Relaxed structures: I4/mmm SrO2(001) on P42/mnm GeO2(100)

6 cells of SrO2(001) on 6 of GeO2(100), with [100] along [01-2]; the film is strained by +4.9% and −3.3% in the plane and +0.0% along its normal. The learned potential PET-MAD placed the film on the substrate, for up to three pairs of terminations. DFT then relaxed up to 6 Å on each side of the interface, with the rest of the substrate held and the rest of the film rigid, and the same atoms of each slab alone.

The interface (48 Ge, 168 O and 36 Sr atoms), relaxed in r2SCAN+rVV10:
252
Lattice="5.7505 4.3996 0 -5.7505 8.7991 0 0 0 51.2" pbc="T T F"
O -0.001 1.603 6.719
O -2.876 6.002 6.719
O -0.001 6.002 6.719
O 2.874 6.002 6.719
O -2.876 10.402 6.719
O -0.001 10.402 6.719
Ge 1.437 2.125 7.691
Ge -1.438 6.524 7.691
Ge 1.437 6.524 7.691
Ge 4.312 6.524 7.691
Ge -1.438 10.924 7.691
Ge 1.437 10.924 7.691
O 0 3.203 8.462
O 2.875 3.203 8.462
O -2.875 7.603 8.462
O 0 7.603 8.462
O 2.876 7.603 8.462
O 0 12.002 8.462
O -1.438 5.323 9.076
O 1.438 5.323 9.076
O 4.313 5.323 9.076
O -4.313 9.722 9.076
O -1.438 9.722 9.076
O 1.437 9.722 9.076
Ge 0 0.002 9.89
Ge -2.875 4.402 9.89
Ge 0 4.402 9.89
Ge 2.875 4.402 9.89
Ge -2.875 8.802 9.89
Ge 0 8.802 9.89
O -1.437 3.545 10.734
O 1.438 3.545 10.734
O 4.313 3.545 10.734
O -4.312 7.944 10.734
O -1.437 7.944 10.734
O 1.438 7.944 10.734
O 0 1.345 11.242
O -2.875 5.744 11.242
O 0 5.744 11.242
O 2.875 5.744 11.242
O -2.875 10.144 11.242
O 0 10.144 11.242
Ge -1.438 2.2 12.093
Ge 1.438 2.2 12.093
Ge -4.313 6.599 12.093
Ge -1.438 6.599 12.093
Ge 1.438 6.599 12.093
Ge -1.438 10.999 12.093
O 0 3.056 12.948
O 2.875 3.056 12.948
O -2.875 7.455 12.948
O 0 7.455 12.948
O 2.875 7.455 12.948
O 0 11.855 12.948
O -1.438 5.255 13.437
O 1.438 5.255 13.437
O 4.313 5.255 13.437
O -4.313 9.655 13.437
O -1.438 9.655 13.437
O 1.438 9.655 13.437
Ge 0 0 14.292
Ge -2.875 4.4 14.292
Ge 0 4.4 14.292
Ge 2.875 4.4 14.292
Ge -2.875 8.799 14.292
Ge 0 8.799 14.292
O -1.438 3.544 15.148
O 1.438 3.544 15.148
O 4.313 3.544 15.148
O -4.313 7.943 15.148
O -1.438 7.943 15.148
O 1.438 7.943 15.148
O 0 1.344 15.636
O -2.875 5.744 15.636
O 0 5.744 15.636
O 2.875 5.744 15.636
O -2.875 10.143 15.636
O 0 10.143 15.636
Ge -1.438 2.2 16.492
Ge 1.438 2.2 16.492
Ge -4.313 6.599 16.492
Ge -1.438 6.599 16.492
Ge 1.438 6.599 16.492
Ge -1.438 10.999 16.492
O 0 3.056 17.348
O 2.875 3.056 17.348
O -2.875 7.455 17.348
O 0 7.455 17.348
O 2.875 7.455 17.348
O 0 11.855 17.348
O -1.438 5.255 17.836
O 1.438 5.255 17.836
O 4.313 5.255 17.836
O -4.313 9.655 17.836
O -1.438 9.655 17.836
O 1.438 9.655 17.836
Ge 0 0 18.692
Ge -2.875 4.4 18.692
Ge 0 4.4 18.692
Ge 2.875 4.4 18.692
Ge -2.875 8.799 18.692
Ge 0 8.799 18.692
O -1.44 3.538 19.538
O 1.437 3.538 19.535
O 4.314 3.536 19.537
O -4.314 7.94 19.542
O -1.436 7.935 19.534
O 1.439 7.937 19.542
O -0.006 1.337 20.048
O -2.881 5.738 20.049
O -2.877 10.133 20.049
O 0.01 5.737 20.054
O 2.869 5.737 20.061
O 0.005 10.137 20.054
Ge 1.433 2.199 20.887
Ge -1.437 6.595 20.883
Ge 1.44 6.609 20.905
Ge 4.308 6.597 20.896
Ge -1.435 10.996 20.888
Ge 1.437 10.998 20.903
O -0.014 3.119 21.697
O 2.883 3.12 21.687
O -2.872 7.513 21.702
O -0.002 7.519 21.71
O 2.881 7.52 21.732
O -0.004 11.916 21.718
O -1.442 5.396 22.297
O 1.44 5.405 22.344
O 4.318 5.386 22.32
O -4.318 9.803 22.312
O -1.435 9.795 22.314
O 1.436 9.793 22.347
Ge 0.002 4.326 23.068
Ge 2.875 4.3 23.079
Ge -2.876 8.743 23.058
Ge -0.001 8.698 23.105
Ge 2.875 8.74 23.114
Ge -0.001 13.119 23.103
O 1.432 3.676 23.964
O -4.294 8.164 24.02
O 4.302 3.811 24.093
O -1.419 3.873 24.104
O 1.44 8.133 24.059
O -1.461 8.204 24.062
O -1.494 2.289 26.314
O 1.386 4.532 26.345
O 2.257 9.526 26.344
O -2.364 10.488 26.277
O -5.241 8.358 26.4
O -0.596 7.116 26.527
Sr -1.089 4.75 27.041
Sr 1.795 7.085 27.031
Sr 0.94 2.058 27.117
Sr 3.8 4.243 27.065
Sr -2.817 8.028 27.064
Sr 0.046 10.319 27.182
O -3.294 5.617 27.747
O 1.349 4.647 27.832
O 4.227 6.695 27.812
O -0.419 7.917 27.765
O -2.432 10.537 27.776
O -5.31 8.371 27.884
O 0.906 1.912 29.632
O 3.772 4.041 29.643
O -0.99 4.895 29.615
O 1.902 7.103 29.616
O -2.92 7.774 29.627
O -0.044 9.969 29.634
Sr 1.429 4.645 30.344
Sr -3.379 5.357 30.339
Sr -0.503 7.545 30.331
Sr -1.454 2.444 30.361
Sr -5.296 8.306 30.367
Sr -2.422 10.472 30.358
O 0.956 2.199 31.086
O 3.831 4.399 31.086
O -0.961 5.133 31.086
O 1.914 7.332 31.086
O -2.878 8.066 31.086
O -0.003 10.265 31.086
O -1.44 2.566 32.907
O 1.435 4.766 32.907
O -3.357 5.499 32.907
O -0.482 7.699 32.907
O -5.274 8.432 32.907
O -2.399 10.632 32.907
Sr 0.956 2.201 33.657
Sr 3.831 4.4 33.657
Sr -0.961 5.134 33.657
Sr 1.914 7.333 33.657
Sr -2.878 8.067 33.657
Sr -0.003 10.266 33.657
O -1.44 2.566 34.407
O 1.435 4.766 34.407
O -3.357 5.499 34.407
O -0.482 7.699 34.407
O -5.274 8.432 34.407
O -2.399 10.632 34.407
O 0.956 2.2 36.228
O 3.831 4.399 36.228
O -0.961 5.133 36.228
O 1.914 7.333 36.228
O -2.878 8.066 36.228
O -0.003 10.266 36.228
Sr -1.44 2.567 36.978
Sr 1.435 4.767 36.978
Sr -3.357 5.5 36.978
Sr -0.482 7.7 36.978
Sr -5.274 8.433 36.978
Sr -2.398 10.633 36.978
O 0.956 2.199 37.727
O 3.831 4.399 37.727
O -0.961 5.133 37.727
O 1.914 7.332 37.727
O -2.878 8.066 37.727
O -0.003 10.265 37.727
O -1.44 2.566 39.548
O 1.435 4.766 39.548
O -3.357 5.499 39.548
O -0.482 7.699 39.548
O -5.274 8.432 39.548
O -2.399 10.632 39.548
Sr 0.952 2.196 40.289
Sr 3.828 4.396 40.289
Sr -0.965 5.129 40.289
Sr 1.911 7.329 40.289
Sr -2.881 8.062 40.289
Sr -0.006 10.262 40.289
O -1.446 2.562 41.04
O 1.429 4.762 41.04
O -3.363 5.495 41.04
O -0.488 7.695 41.04
O -5.28 8.428 41.04
O -2.405 10.628 41.04
O 0.956 2.197 42.871
O 3.831 4.397 42.871
O -0.961 5.13 42.871
O 1.915 7.33 42.871
O -2.877 8.063 42.871
O -0.002 10.263 42.871
Sr -1.442 2.552 43.583
Sr 1.433 4.752 43.583
Sr -3.359 5.485 43.583
Sr -0.483 7.685 43.583
Sr -5.275 8.418 43.583
Sr -2.4 10.618 43.583
O 0.953 2.177 44.379
O 3.828 4.377 44.379
O -0.964 5.11 44.379
O 1.911 7.31 44.379
O -2.881 8.043 44.379
O -0.006 10.243 44.379

The strained slab of I4/mmm SrO2(001) alone (72 O and 36 Sr atoms), relaxed in r2SCAN+rVV10:
108
Lattice="5.7505 4.3996 0 -5.7505 8.7991 0 0 0 32" pbc="T T F"
O -1.423 2.625 6.976
O 1.451 4.845 6.973
O -3.335 5.569 6.974
O -0.461 7.79 6.972
O -5.251 8.505 6.973
O -2.378 10.725 6.971
Sr 0.978 2.306 7.771
Sr 3.854 4.5 7.768
Sr -0.937 5.244 7.774
Sr 1.939 7.438 7.771
Sr -2.853 8.176 7.773
Sr 0.023 10.371 7.769
O -1.407 2.743 8.473
O 1.469 4.923 8.473
O -3.326 5.667 8.473
O -0.45 7.848 8.473
O -5.245 8.594 8.472
O -2.369 10.776 8.472
O 1.001 2.474 10.3
O 3.876 4.674 10.3
O -0.914 5.412 10.302
O 1.961 7.61 10.301
O -2.832 8.343 10.301
O 0.043 10.543 10.3
Sr -1.418 2.682 11.026
Sr 1.457 4.882 11.027
Sr -3.334 5.618 11.026
Sr -0.459 7.818 11.027
Sr -5.251 8.55 11.026
Sr -2.376 10.75 11.027
O 0.961 2.192 11.76
O 3.836 4.391 11.76
O -0.956 5.125 11.76
O 1.919 7.324 11.76
O -2.873 8.058 11.76
O 0.003 10.258 11.76
O -1.435 2.559 13.581
O 1.44 4.758 13.581
O -3.352 5.492 13.581
O -0.476 7.691 13.581
O -5.269 8.425 13.581
O -2.393 10.624 13.581
Sr 0.961 2.193 14.331
Sr 3.837 4.393 14.331
Sr -0.955 5.126 14.331
Sr 1.92 7.326 14.331
Sr -2.872 8.059 14.331
Sr 0.003 10.259 14.331
O -1.435 2.558 15.08
O 1.44 4.758 15.08
O -3.352 5.491 15.08
O -0.477 7.691 15.08
O -5.269 8.424 15.08
O -2.393 10.624 15.08
O 0.961 2.192 16.902
O 3.837 4.392 16.902
O -0.956 5.125 16.902
O 1.92 7.325 16.902
O -2.873 8.058 16.902
O 0.003 10.258 16.902
Sr -1.435 2.559 17.652
Sr 1.441 4.759 17.652
Sr -3.352 5.492 17.652
Sr -0.476 7.692 17.652
Sr -5.268 8.425 17.652
Sr -2.393 10.625 17.652
O 0.961 2.192 18.401
O 3.836 4.391 18.401
O -0.956 5.125 18.401
O 1.919 7.324 18.401
O -2.873 8.058 18.401
O 0.003 10.258 18.401
O -1.435 2.559 20.222
O 1.44 4.758 20.222
O -3.352 5.492 20.222
O -0.476 7.691 20.222
O -5.269 8.425 20.222
O -2.393 10.624 20.222
Sr 0.958 2.188 20.963
Sr 3.833 4.388 20.963
Sr -0.959 5.121 20.963
Sr 1.916 7.321 20.963
Sr -2.876 8.054 20.963
Sr -0.001 10.254 20.963
O -1.441 2.554 21.713
O 1.435 4.754 21.713
O -3.357 5.487 21.713
O -0.482 7.687 21.713
O -5.274 8.42 21.713
O -2.399 10.62 21.713
O 0.962 2.189 23.544
O 3.837 4.389 23.544
O -0.955 5.122 23.544
O 1.92 7.322 23.544
O -2.872 8.055 23.544
O 0.003 10.255 23.544
Sr -1.436 2.544 24.256
Sr 1.439 4.744 24.256
Sr -3.353 5.477 24.256
Sr -0.478 7.677 24.256
Sr -5.27 8.41 24.256
Sr -2.395 10.61 24.256
O 0.958 2.169 25.053
O 3.833 4.369 25.053
O -0.959 5.102 25.053
O 1.917 7.302 25.053
O -2.876 8.035 25.053
O 0 10.235 25.053
